Relaxed surfaces of Hf9TiSnO21 (P-1)

Miller indices refer to the conventional cell with roughly a = 5.1 Å, b = 5.2 Å, c = 29.0 Å, alpha = 84.7°, beta = 87.7°, gamma = 89.6°. A slab's termination, or an adsorbate's site, needn't be the most stable one. Unless it was free, the lattice is the bulk crystal's, which may come from another functional.

A (001) slab (18 Hf, 42 O, 2 Sn and 2 Ti atoms), relaxed in r2SCAN:
64
Lattice="5.062 0 0 0.0324 5.1714 0 0 0 43.8699" pbc="T T F"
Sn 4.749 2.915 7.913
O 3.375 4.074 8.923
O 3.631 1.581 9.086
O 0.791 3.694 9.556
Ti 2.407 2.77 10.073
Hf 4.464 0.089 10.292
O 1.15 1.24 10.516
O 2.913 4.129 11.369
O 3.416 1.661 11.591
O 0.162 4.651 12.186
Hf 1.82 0.59 12.49
Hf 4.044 3.16 12.981
O 0.693 2.082 13.245
O 2.488 4.316 13.944
O 2.989 1.643 14.187
O 4.798 3.842 14.855
Hf 1.439 2.751 15.158
Hf 3.604 0.17 15.586
O 0.259 1.254 15.873
O 2.075 4.219 16.567
O 2.559 1.717 16.805
O 4.373 4.69 17.493
Hf 0.993 0.601 17.779
Hf 3.2 3.188 18.213
O 4.908 2.107 18.501
O 1.646 4.307 19.195
O 2.144 1.638 19.425
O 3.944 3.836 20.12
Hf 0.591 2.756 20.408
Hf 2.764 0.172 20.84
O 4.482 1.25 21.122
O 1.232 4.226 21.817
O 1.718 1.723 22.052
O 3.529 4.699 22.748
Hf 0.153 0.605 23.03
Hf 2.359 3.193 23.462
O 4.067 2.113 23.75
O 0.805 4.311 24.445
O 1.303 1.642 24.675
O 3.104 3.841 25.369
Hf 4.811 2.76 25.657
Hf 1.925 0.176 26.091
O 3.638 1.259 26.377
O 0.391 4.232 27.065
O 0.874 1.729 27.303
O 2.691 4.695 27.997
Hf 4.375 0.607 28.284
Hf 1.51 3.198 28.712
O 3.213 2.107 29.015
O 5.023 4.306 29.683
O 0.462 1.633 29.926
O 2.256 3.867 30.625
Hf 3.968 2.788 30.888
Hf 1.097 0.187 31.38
O 2.787 1.298 31.684
O 4.596 4.288 32.279
O 0.036 1.82 32.501
O 1.799 4.709 33.354
Hf 3.515 0.688 33.578
Ti 0.542 3.179 33.797
O 2.159 2.254 34.314
O 4.38 4.368 34.784
O 4.637 1.875 34.947
Sn 3.263 3.034 35.957

A (-113) slab (72 Hf, 168 O, 8 Sn and 8 Ti atoms), relaxed in r2SCAN:
256
Lattice="7.2593 0 0 -0.7072 30.3649 0 0 0 31.678" pbc="T T F"
O 3.608 5.863 7.519
O 0.225 5.481 7.901
O 4.593 9.383 7.889
Hf 5.416 5.053 8.217
O 1.672 8.782 8.333
Hf 3.583 7.82 8.449
O 3.965 3.494 8.48
Hf 2.155 4.572 8.576
O 5.55 6.981 8.656
O 0.941 3.035 8.919
O 6.641 11.461 8.865
Hf 0.287 7.339 8.99
O 4.95 13.919 8.993
Hf 1.205 10.707 9.398
O 3.208 11.194 9.427
O 2.088 6.437 9.527
Hf 5.07 10.281 9.602
O 1.334 12.903 9.558
O 4.254 0.85 9.722
Ti 6.43 13.254 9.794
Sn 5.052 17.026 9.85
O 6.903 9.09 9.875
O 5.473 4.652 10.116
Hf 3.313 13.208 10.11
O 0.832 0.425 10.212
O 3.954 8.558 10.267
Hf 6.049 0.076 10.435
Hf 4.267 2.837 10.496
O 3.43 18.034 10.53
O 2.504 4.139 10.588
O 3.924 28.889 10.704
O 6.155 2.075 10.775
Hf 0.89 2.534 10.835
O 5.141 12.223 10.76
Sn 1.54 16.562 10.76
Hf 2.076 30.018 10.76
O -0.057 6.717 10.961
O 1.067 20.411 11.043
O 6.421 17.878 11.095
O 2.047 24.12 11.128
O 1.03 28.356 11.11
O 6.789 14.345 11.207
O 3.255 14.977 11.185
O 1.077 10.535 11.351
O 2.707 1.698 11.546
O 3.186 21.698 11.613
O 6.493 23.464 11.571
Hf 1.853 5.886 11.658
Hf 2.981 19.633 11.717
O 5.125 20.065 11.676
Hf 1.176 22.477 11.763
O 3.84 6.299 11.882
O 5.385 9.922 11.855
O 0.34 4.297 11.991
Hf 5.713 5.518 11.992
O 1.87 7.97 12.012
Hf -0.03 8.748 11.972
Ti -0.281 19.388 11.989
O 4.161 26.215 11.969
O 2.947 12.536 12.114
O 1.462 18.203 12.203
Hf 3.875 8.388 12.309
Hf 5.108 22.064 12.279
O 5.345 30.165 12.332
O 4.684 3.735 12.391
Hf 5.955 25.397 12.564
O 1.335 15.635 12.745
Hf 2.586 25.102 12.737
O 0.692 25.907 12.726
Hf 4.192 28.284 12.699
O 2.407 29.744 12.747
Hf 4.844 11.747 12.812
O 6.064 27.541 12.803
O 5.776 7.547 12.924
O 6.833 12.205 13.035
O -0.312 21.284 12.965
Hf 0.77 28.024 13.031
O 0.55 1.909 13.146
Ti 2.998 14.459 13.071
O 4.429 23.879 13.059
Hf 1.453 11.416 13.184
O 4.87 13.876 13.16
O 3.26 10.171 13.267
Hf 6.917 14.303 13.252
O 1.637 23.246 13.523
O 1.612 5.761 13.641
Hf 2.436 1.107 13.747
O 0.382 9.665 13.735
O 2.935 19.737 13.721
O 2.629 27.256 13.739
O -0.41 18.884 13.878
O 4.447 1.515 14.033
O 1.535 13.423 13.99
Hf 6.328 0.74 14.132
O 2.513 3.202 14.124
Hf 0.621 3.92 14.108
O 6.017 5.175 14.052
Sn 4.957 17.551 14.142
O 0.235 29.838 14.143
Sn 1.313 17.355 14.158
O 4.687 21.617 14.295
Hf 4.493 3.597 14.437
O 3.539 7.809 14.426
O 6.664 16.097 14.446
O 5.833 25.36 14.536
O 3.328 15.451 14.553
O 4.615 29.263 14.564
O 4.651 11.588 14.805
Hf 6.579 20.706 15.034
O 2.899 24.851 14.986
O 6.376 2.782 15.102
Hf 5.427 6.996 15.111
Hf 4.721 23.632 15.151
O 1.761 11.11 15.274
Ti 3.261 20.615 15.273
O 1.341 21.06 15.326
O 6.635 22.81 15.278
O 0.436 27.467 15.325
O 0.145 7.407 15.381
Hf 3.584 9.824 15.368
O 3.894 5.411 15.471
Hf 2.025 6.67 15.453
O 5.477 9.081 15.465
O 6.543 13.697 15.511
O 4.861 19.377 15.512
Hf 1.36 23.232 15.524
O 2.209 0.988 15.752
Hf 0.21 9.519 15.806
O 1.035 4.82 15.926
Hf 2.327 26.655 15.872
O 6.609 0.397 16.207
Hf 1.177 12.942 16.154
O 4.935 16.796 16.166
O 3.253 22.477 16.167
O 4.319 27.092 16.213
Hf 0.512 29.504 16.225
Hf 6.212 26.35 16.31
O 2.391 28.766 16.297
O 2.101 8.706 16.353
O 3.16 13.364 16.4
O 1.195 15.114 16.352
Ti 6.535 15.558 16.405
O 0.775 25.063 16.404
Hf 5.074 12.541 16.527
O 4.127 3.026 16.576
Hf 3.217 15.468 16.644
Hf 4.369 29.177 16.567
O 6.897 11.322 16.692
O 5.144 24.585 16.873
O 5.181 6.91 17.114
O 3.963 10.813 17.142
O 6.468 20.722 17.125
Hf 6.01 2.212 17.241
O 3.132 20.076 17.232
O 6.257 28.365 17.252
O 5.109 14.557 17.383
Hf 4.175 5.068 17.546
O 2.302 6.335 17.535
Sn 4.839 18.622 17.536
Sn 1.224 18.819 17.52
O 4.486 0.634 17.626
Hf 2.623 1.889 17.57
O 0.731 2.607 17.554
O 6.056 4.293 17.645
O 1.002 22.75 17.688
O 2.946 17.289 17.8
Hf 0.808 4.702 17.931
O -0.093 8.917 17.939
O 2.155 26.508 17.942
O 1.632 0.048 18.037
O 6.861 16.436 17.957
O 0.9 12.927 18.155
Hf 2.879 21.87 18.426
O 6.536 26.002 18.411
O 2.693 3.899 18.532
O 4.926 22.297 18.518
Hf 1.084 24.757 18.494
Hf 1.767 8.149 18.647
O 5.367 12.294 18.619
Ti -0.461 21.714 18.607
O 2.963 23.969 18.642
O 2.848 14.889 18.713
O 4.02 28.626 18.754
O 0.13 6.43 18.931
O 3.732 8.632 18.875
Hf -0.049 11.072 18.941
O 1.202 20.539 18.933
Hf 4.952 24.426 18.866
Hf 5.603 7.889 18.978
O 1.845 10.266 18.952
Hf 3.841 10.777 19.114
O 5.819 2.073 19.287
O 4.45 6.009 19.346
Hf 4.688 14.109 19.399
Hf 5.921 27.785 19.369
O 1.075 17.971 19.475
O -0.41 23.637 19.564
Hf 4.79 0.29 19.686
O 2.903 1.512 19.687
O 5.635 9.958 19.709
Ti 2.817 16.785 19.689
Hf 2.567 27.425 19.706
O 0.667 28.204 19.666
O 4.411 26.251 19.823
O 5.956 29.874 19.796
Hf 1.361 13.697 19.915
O 4.671 16.109 20.002
Hf 6.815 16.54 19.961
Hf 0.683 30.287 20.019
O 0.537 4.11 20.132
O 3.303 12.709 20.107
O 6.61 14.475 20.065
O 1.46 25.638 20.327
O 6.541 21.196 20.493
O 3.007 21.829 20.471
O 1.506 7.817 20.568
O 0.489 12.054 20.55
O 1.469 15.762 20.635
O 3.375 18.295 20.583
O 2.593 29.456 20.717
Hf 2.353 3.274 20.843
O 4.348 3.733 20.903
Hf 0.461 6.156 20.918
Sn 0.997 19.611 20.918
O 4.654 23.95 20.918
O 5.872 7.285 20.974
O 0.74 1.67 21.09
O 6.366 18.139 21.148
Hf 6.236 2.972 21.182
Hf 4.455 5.732 21.243
O 5.842 27.615 21.411
O 2.411 5.383 21.466
O 5.031 1.157 21.562
Hf 6.483 22.965 21.568
Sn 4.744 19.147 21.828
O 2.893 27.083 21.803
Ti 3.366 22.919 21.884
O 6.249 4.958 21.956
O 1.203 23.27 22.12
Hf 4.726 25.892 22.076
O 0.449 29.736 22.151
O 6.588 24.979 22.251
Hf 1.332 25.467 22.28
O 4.846 22.255 22.685
Hf 2.25 28.834 22.688
O 2.302 2.773 22.759
O 3.155 24.712 22.813
O 4.246 29.192 23.022
Hf 1.088 1.237 23.102
O 6.538 2.314 23.198
Hf 6.213 28.354 23.229
O 0.864 27.391 23.345
Hf 5.087 0.756 23.461
O 3.019 0.327 23.777
O 5.203 26.79 23.789
O 6.188 30.311 24.159

A (111) slab (54 Hf, 126 O, 6 Sn and 6 Ti atoms), relaxed in r2SCAN:
192
Lattice="7.2139 0 0 -2.5806 28.7505 0 0 0 26.263" pbc="T T F"
O 5.542 16.53 7.074
O 2.154 16.054 7.64
Hf 0.247 16.975 7.636
O -0.087 18.833 7.648
O 3.05 18.564 7.672
O 2.158 7.922 7.913
Ti 3.94 16.968 7.873
O 1.796 5.379 8.007
O 5.479 7.418 8.139
O 1.568 2.527 8.287
O 4.817 4.808 8.271
Hf 0.354 6.927 8.258
O 1.218 0.022 8.436
Hf 3.605 6.383 8.478
O 4.967 1.974 8.589
O 1.567 28.165 8.64
Hf 7 1.557 8.712
O -1.562 25.951 8.722
O -1.952 23.452 8.84
Hf 3.049 1.078 8.868
O 0.881 22.775 9.047
O 1.818 25.36 9.044
Hf 3.862 24.995 9.115
O 0.163 8.705 9.162
O 5.112 20.574 9.156
O 4.144 15.626 9.336
Hf -0.104 24.502 9.293
Sn 2.352 14.558 9.417
O 4.74 17.997 9.355
Hf 3.295 19.639 9.382
Hf 2.11 9.434 9.491
Sn 5.929 14.192 9.543
O 1.222 11.185 9.552
O 0.154 17.081 9.555
Hf -0.619 19.232 9.553
O 6.88 3.322 9.699
Hf 1.542 4.124 9.708
O 4.048 10.331 9.659
Hf 5.452 8.818 9.789
O 1.272 19.945 9.785
Hf 4.888 3.723 9.915
O 0.374 6.024 9.97
O 3.636 7.792 10.015
O 4.223 13.128 10.046
O 3.733 26.782 10.083
Hf -1.595 27.564 10.134
O 3.289 5.29 10.24
O 3.089 2.675 10.305
O 3.149 21.555 10.315
Hf 1.746 27.176 10.319
O 7.011 0.648 10.408
Hf 5.03 22.25 10.526
O 2.741 0.075 10.644
O -0.046 26.15 10.748
Hf 1.194 21.861 10.75
O 3.901 24.148 10.834
O 2.223 16.251 10.929
Ti 4.429 11.648 11.117
Hf 4.306 16.917 11.129
O -0.418 23.554 11.08
O 6.087 10.232 11.179
O -0.746 12.849 11.239
O 3.378 18.802 11.233
O -0.65 20.878 11.185
O -1.249 15.574 11.3
O 5.824 7.619 11.425
O 1.59 9.363 11.395
Hf 0.759 11.402 11.475
Ti 0.481 16.709 11.508
O -0.963 18.204 11.484
O 5.453 4.992 11.589
O 2.766 11.772 11.734
O 1.108 4.32 11.778
Hf 3.935 6.587 11.848
O 5.253 2.329 11.857
Hf 0.098 6.174 12.041
O 2.307 28.448 12
Hf 3.396 1.357 12.226
O -2.008 27.785 12.217
O 1.981 6.841 12.268
O 2.11 25.802 12.284
Hf 6.736 0.912 12.444
O 1.743 23.181 12.416
O 1.393 1.67 12.549
O 4.558 22.476 12.585
Hf 0.252 24.825 12.641
O 1.582 20.546 12.705
O 3.899 8.493 12.816
O 1.114 17.958 12.847
Hf 3.583 24.389 12.844
Hf -0.339 19.609 12.936
Sn -0.993 14.068 13.034
O 0.675 15.459 12.967
O -1.748 25.113 13.008
Hf 5.771 9.254 13.054
O 4.873 11.22 13.141
O 3.911 17.091 13.122
Sn 2.563 14.243 13.229
Hf 3.013 19.056 13.209
O 3.318 3.198 13.255
Hf 1.909 8.702 13.327
O 0.895 12.852 13.296
Hf 5.201 3.922 13.419
O 0.456 10.353 13.416
O 4.885 19.818 13.447
Hf 1.318 3.486 13.622
O -0.012 7.765 13.558
O 4.226 5.834 13.678
O 0.177 26.641 13.714
O -0.173 5.13 13.847
Hf 2.048 27.399 13.819
O 3.578 0.526 14.046
O 6.674 2.508 13.979
O -0.411 21.47 13.995
Hf -1.826 26.954 14.037
Hf 1.472 22.137 14.222
O 3.896 28.613 14.263
Hf 4.849 21.724 14.415
O 3.53 25.981 14.406
O -1.196 16.539 14.529
O 0.462 23.991 14.485
O 3.331 23.319 14.674
O 2.533 10.107 14.779
Ti 1.089 11.602 14.755
Hf 0.811 16.908 14.788
O 2.96 20.692 14.838
O -0.02 18.948 14.868
O 5.406 9.508 15.03
O 2.819 12.737 14.963
O 2.316 15.462 15.024
O 2.22 7.432 15.078
Hf 4.478 11.394 15.134
Ti 4.354 16.663 15.146
O 2.697 18.079 15.084
O 1.988 4.756 15.183
O -0.654 12.06 15.334
O 4.883 4.163 15.429
O 1.616 2.161 15.515
Hf 0.376 6.449 15.513
O -1.172 28.236 15.619
Hf 3.754 6.061 15.737
Hf 7.038 1.135 15.944
O 5.635 6.756 15.948
O 1.773 27.662 15.855
O -1.719 23.02 16.023
O -1.519 25.636 15.958
Hf 3.165 0.747 16.129
O 5.051 1.529 16.18
O 4.561 15.183 16.217
O 5.148 20.518 16.248
O 1.196 22.286 16.293
Hf 3.896 24.588 16.348
O 0.298 8.366 16.478
Hf 3.332 19.493 16.474
O 4.735 17.98 16.604
Hf 0.028 24.187 16.555
O 1.903 24.989 16.564
Hf 2.189 9.079 16.71
O 1.416 11.229 16.708
Sn 2.855 14.119 16.72
O 0.348 17.126 16.711
Sn -0.782 13.753 16.846
Hf -0.54 18.877 16.772
Hf 5.489 8.671 16.881
O 4.044 10.313 16.908
O 4.64 12.685 16.927
Hf 1.674 3.809 16.97
Hf 4.922 3.316 17.148
O 3.672 7.736 17.107
O 1.407 19.606 17.101
O -0.248 2.951 17.219
O 0.689 5.536 17.216
O 3.522 4.858 17.423
Hf -1.479 27.233 17.395
O 3.132 2.36 17.541
O 0.003 0.145 17.623
Hf 1.784 26.753 17.551
O 3.817 26.336 17.674
Hf 5.179 21.927 17.785
O 0.352 28.288 17.827
Hf 1.216 21.383 18.005
O 3.967 23.503 17.992
O 0.002 25.783 17.976
O 3.305 20.893 18.124
O -0.226 22.932 18.256
Ti 4.844 11.342 18.39
O -0.588 20.389 18.35
O 1.657 9.478 18.615
O 5.734 9.746 18.591
Hf 1.323 11.336 18.627
O -0.584 12.257 18.623
O 3.241 11.781 19.189

A (11-2) slab (54 Hf, 126 O, 6 Sn and 6 Ti atoms), relaxed in r2SCAN with the first 74 atoms held:
192
Lattice="7.2139 0 0 1.2593 30.5658 0 0 0 26.0948" pbc="T T F"
O 5.42 27.198 10.968
Hf 0.615 0.763 11.121
O 0.558 8.883 11.231
O 1.653 12.726 11.237
Sn 6.22 17.677 11.322
Sn 2.564 17.822 11.36
O 7.131 22.773 11.445
O 8.226 26.617 11.451
Hf 6.909 4.17 11.561
O 3.364 8.301 11.714
O 6.852 6.301 11.829
Hf 1.521 7.054 11.811
O 0.875 16.522 11.816
O 7.203 30.518 11.769
Hf 3.062 3.845 11.937
O 4.946 4.597 11.918
O 2.684 22.212 11.901
O 1.221 2.595 12.036
O 5.853 10.94 11.977
Hf 7.986 20.906 11.99
O 5.969 20.372 12.081
Hf 4.888 6.727 12.187
O 5.203 24.857 12.195
O 4.826 14.9 12.281
Ti 4.238 20.839 12.36
O 4.029 2.02 12.515
O 4.166 28.747 12.515
Hf 3.971 10.131 12.624
O 2.489 19.712 12.641
O 3.002 5.916 12.835
O 7.681 14.235 12.829
Hf 3.293 24.049 12.824
O 3.917 12.271 12.879
Hf 5.789 13.039 12.879
Hf 7.335 9.812 13.004
O 2.008 10.562 12.988
O 6.973 28.174 12.993
O 5.496 8.559 13.102
O 3.246 26.171 13.107
Hf 5.133 26.921 13.091
Hf 6.679 23.693 13.216
O 1.337 24.461 13.216
O 0.993 0.251 13.26
Hf 1.962 12.684 13.271
O 4.788 22.497 13.266
O 2.765 17.02 13.454
Hf 1.284 26.601 13.471
O 7.18 4.147 13.58
O 1.088 7.986 13.58
Ti 1.016 15.893 13.735
O 7.642 21.832 13.814
O 7.266 11.875 13.9
Hf 7.58 30.005 13.908
O 6.5 16.36 14.014
O 2.774 3.572 14.059
Hf 4.483 15.827 14.104
O 6.616 25.793 14.117
O 6.263 1.569 14.177
Hf 0.933 2.322 14.157
O 2.57 14.521 14.194
O 5.266 6.215 14.326
O 4.38 20.211 14.279
Hf 3.734 29.679 14.284
O 5.617 30.431 14.266
O 1.891 28.432 14.381
Hf 4.3 1.997 14.534
O 4.243 10.116 14.644
O 5.337 13.96 14.65
Sn 2.691 18.91 14.735
Sn 6.248 19.056 14.773
O 3.602 24.006 14.858
O 4.697 27.85 14.863
Hf 3.38 5.403 14.974
O 7.049 9.534 15.127
O 5.127 3.977 7.528
O 4.147 7.601 7.78
O 1.274 3.569 7.939
Sn 6.13 16.539 7.918
O 3.478 21.68 8.022
Hf 3.356 3.186 8.229
O 7.042 6.964 8.214
Hf 5.11 6.022 8.365
O 2.023 19.27 8.353
O 3.172 5.169 8.526
O 6.236 21.118 8.536
O 4.763 1.622 8.583
O 2.122 9.748 8.637
Hf 4.372 20.104 8.61
Hf 6.579 2.664 8.657
O 5.973 18.596 8.689
Hf 1.202 5.527 8.877
O 1.22 13.585 8.893
O 1.459 23.743 8.855
Ti 7.695 19.706 9.015
O 0.49 1.125 9.128
O 4.628 15.706 9.08
O 7.79 27.487 9.075
Hf 7.568 8.919 9.233
O 5.543 9.441 9.275
O 4.021 12.811 9.304
O 7.361 11.055 9.37
O 6.639 4.637 9.479
Hf 3.664 8.593 9.464
Hf 2.043 11.9 9.487
Hf 6.861 22.909 9.462
O 6.668 25.025 9.54
O 3.386 26.808 9.484
O 4.841 23.362 9.627
O 1.845 7.345 9.723
O 7.071 16.232 9.691
Hf 2.922 22.588 9.735
Hf 1.428 25.834 9.664
O 1.144 21.321 9.897
O 5.727 29.553 9.904
Hf 5.463 11.46 9.98
O 3.34 2.919 10.156
O 4.728 6.802 10.157
Hf 4.776 25.406 10.174
Ti 4.312 14.509 10.299
O 3.955 20.623 10.397
O 3.637 10.6 10.537
Hf 3.943 28.741 10.526
Hf 4.445 1.028 10.649
Hf 0.782 14.606 10.564
O 6.213 2.391 10.697
Hf 7.284 28.442 10.731
O 1.959 29.222 10.737
O 2.58 0.296 10.801
O 6.079 13.333 10.779
O 2.698 15.099 10.757
O 7.814 19.023 10.819
O 2.936 24.571 10.766
O 1.594 5.004 10.875
O 2.401 1.162 15.22
O 1.415 5.87 15.294
O 2.319 12.162 15.329
O 4.654 17.71 15.276
O 2.556 21.634 15.338
O 6.389 23.4 15.316
O 4.996 3.776 15.398
Hf 6.764 5.139 15.446
O 3.295 7.511 15.358
Hf 5.185 8.29 15.363
Hf 4.473 22.127 15.531
Hf 1.312 7.992 15.569
O 1.618 26.133 15.558
O 1.3 16.11 15.697
Ti 0.943 22.224 15.796
O 0.655 3.248 15.939
Hf 0.478 11.327 15.92
O 7.74 29.93 15.937
Hf 7.005 25.272 16.114
O 6.742 7.18 16.19
O 4.111 15.412 16.198
Hf 3.827 10.899 16.43
Hf 2.333 14.144 16.36
O 5.397 20.501 16.404
O 3.41 29.388 16.372
O 7.627 13.371 16.468
O 4.57 1.53 16.616
O 1.869 9.925 16.611
O 5.8 11.707 16.555
Hf 5.607 13.823 16.633
Hf 3.212 24.832 16.608
Hf 1.59 28.14 16.63
O 5.108 25.677 16.725
O 1.234 23.922 16.79
O 6.926 27.292 16.82
Hf 4.901 27.814 16.862
O 3.505 5.042 16.967
O 4.678 9.245 17.02
O 7.841 21.027 17.015
Ti 4.773 17.027 17.08
Hf 2.793 0.64 17.217
O 3.795 12.989 17.24
O 4.035 23.148 17.202
Hf 4.631 3.502 17.438
O 6.495 18.136 17.406
O 6.446 4.545 17.512
Hf 0.883 16.629 17.485
O 3.132 26.985 17.458
O 0.823 0.998 17.569
O 6.233 15.614 17.559
Hf 6.099 0.145 17.729
O 3.231 17.463 17.742
Hf 0.639 2.981 17.865
O 5.426 29.769 17.881
O 1.777 15.053 18.073
O 2.722 2.598 18.156
Sn 6.338 20.194 18.176
O 8.322 29.132 18.314
O 6.082 2.19 18.567

A (11-1) slab (54 Hf, 126 O, 6 Sn and 6 Ti atoms), relaxed in r2SCAN with the first 76 atoms held:
192
Lattice="7.2139 0 0 -2.4253 29.5303 0 0 0 27.7626" pbc="T T F"
Hf 5.491 10.756 11.681
Ti 0.554 18.963 11.718
Hf -1.81 29.525 11.7
O -1.195 17.811 11.867
O 1.581 4.209 11.98
O 1.518 22.972 12.019
O 3.581 9.881 12.211
O 3.518 28.644 12.25
O -0.919 15.042 12.364
Hf 6.909 3.328 12.53
Ti 4.546 13.89 12.512
Hf -0.392 22.097 12.55
O 0.558 8.047 12.748
O 1.221 1.709 12.82
O 6.1 12.474 12.81
O 2.815 14.322 12.844
O 1.103 20.505 12.81
O 0.482 26.799 12.786
Hf 3.062 2.962 12.867
O 4.946 3.711 12.934
Hf 0.798 13.782 12.872
Hf 2.995 21.698 12.898
O -0.362 5.414 13.043
O 4.867 22.461 12.987
Hf 1.521 6.164 13.112
O -0.438 24.172 13.076
Hf 1.449 24.919 13.147
O 4.029 1.082 13.229
O 3.364 7.413 13.16
O 1.653 11.864 13.198
O 3.288 26.175 13.194
O 3.958 19.781 13.277
Hf 4.888 5.796 13.448
Hf 4.813 24.557 13.488
O 0.695 18.117 13.551
O 5.853 10.004 13.726
O -1.432 28.769 13.765
Sn -0.994 16.772 13.854
Sn 2.564 16.912 13.909
O 3.002 4.915 13.997
O 2.931 23.679 14.036
O 0.875 15.567 14.211
Hf 3.971 9.126 14.275
Hf 3.895 27.888 14.315
O -0.034 3.071 14.533
O 4.826 13.903 14.486
O 5.496 7.509 14.569
Hf 0.121 8.765 14.616
O -0.083 21.82 14.565
O -1.794 26.27 14.603
O 2.008 9.512 14.686
Hf 0.049 27.52 14.651
O 1.932 28.27 14.72
O 6.263 0.442 14.829
O 3.917 11.222 14.776
Hf 0.933 1.192 14.896
O 2.774 2.445 14.943
Hf 5.789 11.985 14.864
O -1.245 19.361 14.919
Hf 0.772 19.902 14.891
O 1.088 6.885 14.977
O 0.467 13.179 14.953
O 2.684 21.21 14.953
O 1.012 25.637 15.015
Hf 4.3 0.826 15.232
Hf 1.962 11.587 15.213
Ti 4.238 19.793 15.251
O 2.489 18.641 15.399
O 5.266 5.039 15.513
O 5.203 23.803 15.551
O 0.052 10.711 15.744
O -0.011 29.475 15.782
O 2.765 15.873 15.896
Ti 1.016 14.721 16.044
Hf 3.38 4.159 16.063
Hf 3.293 22.928 16.082
O -0.147 20.28 7.512
O 5.641 17.871 7.617
Hf 0.707 18.612 7.945
O 2.597 19.712 7.892
O 2.37 17.212 8.178
Ti 4.044 18.268 8.277
O 5.127 3.603 8.504
O 5.013 22.279 8.545
O 1.278 3.151 8.869
Hf 3.183 21.373 9.037
Hf 3.361 2.733 9.112
O 4.151 7.168 9.169
O 4.135 25.953 9.234
O 4.764 1.137 9.277
O 4.687 19.794 9.335
Hf -0.736 21.019 9.269
O 1.169 21.816 9.264
O 2.994 23.47 9.365
Hf 6.578 2.161 9.472
O -0.159 6.485 9.537
Hf 5.115 5.535 9.576
Hf 4.97 24.229 9.612
O -0.27 25.236 9.577
O 3.179 4.663 9.66
O 0.488 0.578 9.758
O 0.271 19.005 9.764
Hf 1.205 4.974 10.036
O 4.233 17.432 10.009
Hf 1.116 23.757 10.084
O 2.129 9.184 10.227
Sn 2.544 16.129 10.265
O 2.051 27.885 10.293
Sn -1.196 16.037 10.391
O 6.64 4.03 10.517
O -0.732 22.854 10.564
Hf 0.377 8.31 10.76
O 5.552 8.836 10.841
Hf 0.265 27.015 10.817
O 4.299 14.991 10.885
O 3.342 2.242 10.992
Hf 3.661 7.968 10.952
O 1.218 13.058 11.032
O 3.351 21.017 11.012
Hf 3.606 26.689 10.989
O 1.856 6.685 11.076
O 0.19 10.447 11.096
O 1.768 25.424 11.133
O -1.719 27.463 11.104
Hf 4.445 0.307 11.265
O 4.083 12.218 11.288
O 0.154 29.098 11.315
O 4.739 6.117 11.442
Hf 2.091 11.303 11.351
O 2.275 18.474 11.372
Hf 4.369 19.133 11.362
O -1.006 20.39 11.425
O 6.215 1.658 11.464
O 4.51 24.739 11.475
O 4.995 2.496 16.298
O 4.273 8.945 16.288
O 2.575 13.294 16.338
O 4.045 27.566 16.321
O 1.415 4.586 16.448
Hf 4.415 14.551 16.4
O -0.705 15.209 16.391
Hf -0.521 22.381 16.412
Hf 6.764 3.847 16.498
O 4.7 21.466 16.475
O -0.198 8.259 16.63
O 3.289 6.221 16.659
O 0.352 20.626 16.73
O 1.38 23.237 16.667
O -0.286 26.998 16.686
O 0.653 1.911 16.771
Hf 5.178 6.994 16.773
O 5.433 12.666 16.751
Hf -2.091 25.716 16.811
Hf 1.305 6.669 16.946
O 4.485 18.693 16.878
O 3.232 24.848 16.922
Hf 1.193 25.373 17.003
O 4.569 0.124 17.245
O 2.302 10.83 17.199
Sn 2.766 17.647 17.371
O 6.733 5.798 17.47
Sn -0.974 17.555 17.497
O -0.559 24.499 17.535
Hf 0.454 9.927 17.679
Hf 0.365 28.71 17.727
O 4.551 16.252 17.753
O 3.507 3.575 18.005
O 1.299 14.678 17.998
O -1.609 29.02 18.103
O 1.839 8.448 18.185
Hf 3.814 9.455 18.151
O 1.729 27.199 18.226
Hf 3.669 28.149 18.187
Hf 4.631 1.992 18.29
O 5.79 10.214 18.398
O 4.097 13.89 18.428
O 6.445 3.016 18.485
O 4.649 7.73 18.529
O 0.401 11.868 18.498
Hf 2.306 12.665 18.494
O 4.633 26.515 18.594
Hf 0.635 1.42 18.651
Hf 5.601 12.311 18.725
O 2.717 1.002 18.893
O 3.771 11.405 19.218
O 6.082 0.55 19.259
Ti 4.74 15.416 19.485
O -0.8 16.472 19.585
Hf 0.863 15.072 19.818
O -1.027 13.971 19.871
O 3.143 15.813 20.146
O 1.717 13.403 20.251
